Relaxed surfaces of Hf2B3Cu (P-3m1)

Miller indices refer to the conventional cell with roughly a = 3.1 Å, c = 16.2 Å. A slab's termination, or an adsorbate's site, needn't be the most stable one. Unless it was free, the lattice is the bulk crystal's, which may come from another functional.

A (0001) slab (6 B, 2 Cu and 4 Hf atoms), relaxed in RPBE:
12
Lattice="3.1649 0 0 -1.5824 2.7408 0 0 0 29.736" pbc="T T F"
Cu 1.582 0.914 7.546
Hf 0 0 9.627
B 0 1.827 11.349
B 1.582 0.914 11.359
Hf 0 0 13.112
B 1.582 0.914 14.87
B 0 1.827 14.866
Hf 0 0 16.624
B 1.582 0.914 18.387
B 0 1.827 18.377
Hf 0 0 20.109
Cu 0 1.827 22.19

A (0001) slab with O added as an adsorbate (24 B, 8 Cu, 16 Hf and 1 O atoms), relaxed in RPBE with the first 28 atoms held:
49
Lattice="6.3297 0 0 -3.1649 5.4817 0 0 0 29.736" pbc="T T F"
Cu 1.582 0.914 6.296
Cu 4.747 0.914 6.296
Cu 0 3.654 6.296
Cu 3.165 3.654 6.296
Hf 0 0 8.377
Hf 3.165 0 8.377
Hf -1.582 2.741 8.377
Hf 1.582 2.741 8.377
B 1.582 0.914 10.109
B 4.747 0.914 10.109
B 0 1.827 10.099
B 3.165 1.827 10.099
B 0 3.654 10.109
B 3.165 3.654 10.109
B -1.582 4.568 10.099
B 1.582 4.568 10.099
Hf 0 0 11.862
Hf 3.165 0 11.862
Hf -1.582 2.741 11.862
Hf 1.582 2.741 11.862
B 1.582 0.914 13.62
B 4.747 0.914 13.62
B 0 1.827 13.616
B 3.165 1.827 13.616
B 0 3.654 13.62
B 3.165 3.654 13.62
B -1.582 4.568 13.616
B 1.582 4.568 13.616
Hf 0 0 15.367
Hf -1.582 2.741 15.374
Hf 1.582 2.741 15.374
Hf 0 5.481 15.374
B 1.572 0.908 17.149
B 4.758 0.908 17.149
B 0 1.816 17.136
B 3.165 1.827 17.114
B 0 3.654 17.122
B 3.165 3.667 17.149
B -1.592 4.573 17.136
B 1.592 4.573 17.136
Hf 3.165 0.001 18.82
Hf 1.583 2.74 18.82
Hf 4.746 2.74 18.82
Hf 0 0 19.068
Cu 3.165 1.827 20.903
Cu 0 2.134 21.046
Cu -1.317 4.415 21.046
Cu 1.317 4.415 21.046
O 0 0 21.097

A (0001) slab with O added as an adsorbate (24 B, 8 Cu, 16 Hf and 1 O atoms), relaxed in RPBE with the first 28 atoms held:
49
Lattice="6.3297 0 0 -3.1649 5.4817 0 0 0 29.736" pbc="T T F"
Cu 1.582 0.914 6.296
Cu 4.747 0.914 6.296
Cu 0 3.654 6.296
Cu 3.165 3.654 6.296
Hf 0 0 8.377
Hf 3.165 0 8.377
Hf -1.582 2.741 8.377
Hf 1.582 2.741 8.377
B 1.582 0.914 10.109
B 4.747 0.914 10.109
B 0 1.827 10.099
B 3.165 1.827 10.099
B 0 3.654 10.109
B 3.165 3.654 10.109
B -1.582 4.568 10.099
B 1.582 4.568 10.099
Hf 0 0 11.862
Hf 3.165 0 11.862
Hf -1.582 2.741 11.862
Hf 1.582 2.741 11.862
B 1.582 0.914 13.62
B 4.747 0.914 13.62
B 0 1.827 13.616
B 3.165 1.827 13.616
B 0 3.654 13.62
B 3.165 3.654 13.62
B -1.582 4.568 13.616
B 1.582 4.568 13.616
Hf 0.001 0 15.38
Hf 3.164 0 15.38
Hf -1.582 2.741 15.378
Hf 1.582 2.74 15.38
B 1.582 0.914 17.15
B 4.747 0.914 17.143
B 0 1.827 17.131
B 3.165 1.827 17.131
B -0.001 3.654 17.143
B 3.165 3.654 17.143
B -1.582 4.568 17.131
B 1.582 4.568 17.125
Hf -1.582 2.741 18.836
Hf 1.582 2.753 18.856
Hf 0.01 5.476 18.856
Hf 3.154 5.476 18.856
Cu 1.582 4.568 20.902
Cu -0.027 1.843 20.975
Cu 3.191 1.843 20.975
Cu -1.582 4.537 20.975
O 1.582 0.914 21.611

A (0001) slab (24 B, 8 Cu and 16 Hf atoms), relaxed in RPBE with the first 28 atoms held:
48
Lattice="6.3297 0 0 -3.1649 5.4817 0 0 0 29.736" pbc="T T F"
Cu 1.582 0.914 6.296
Cu 4.747 0.914 6.296
Cu 0 3.654 6.296
Cu 3.165 3.654 6.296
Hf 0 0 8.377
Hf 3.165 0 8.377
Hf -1.582 2.741 8.377
Hf 1.582 2.741 8.377
B 1.582 0.914 10.109
B 4.747 0.914 10.109
B 0 1.827 10.099
B 3.165 1.827 10.099
B 0 3.654 10.109
B 3.165 3.654 10.109
B -1.582 4.568 10.099
B 1.582 4.568 10.099
Hf 0 0 11.862
Hf 3.165 0 11.862
Hf -1.582 2.741 11.862
Hf 1.582 2.741 11.862
B 1.582 0.914 13.62
B 4.747 0.914 13.62
B 0 1.827 13.616
B 3.165 1.827 13.616
B 0 3.654 13.62
B 3.165 3.654 13.62
B -1.582 4.568 13.616
B 1.582 4.568 13.616
Hf 0 0 15.371
Hf 3.165 0 15.372
Hf -1.582 2.741 15.372
Hf 1.582 2.741 15.372
B 1.578 0.911 17.142
B 4.751 0.911 17.142
B 0 1.824 17.131
B 3.165 1.827 17.124
B 0 3.654 17.137
B 3.165 3.659 17.142
B -1.585 4.57 17.131
B 1.585 4.57 17.131
Hf 0 0 18.903
Hf 3.165 0.007 18.853
Hf 1.589 2.737 18.853
Hf 4.741 2.737 18.853
Cu 3.165 1.827 20.932
Cu 0 2.055 20.96
Cu -1.385 4.454 20.96
Cu 1.385 4.454 20.96
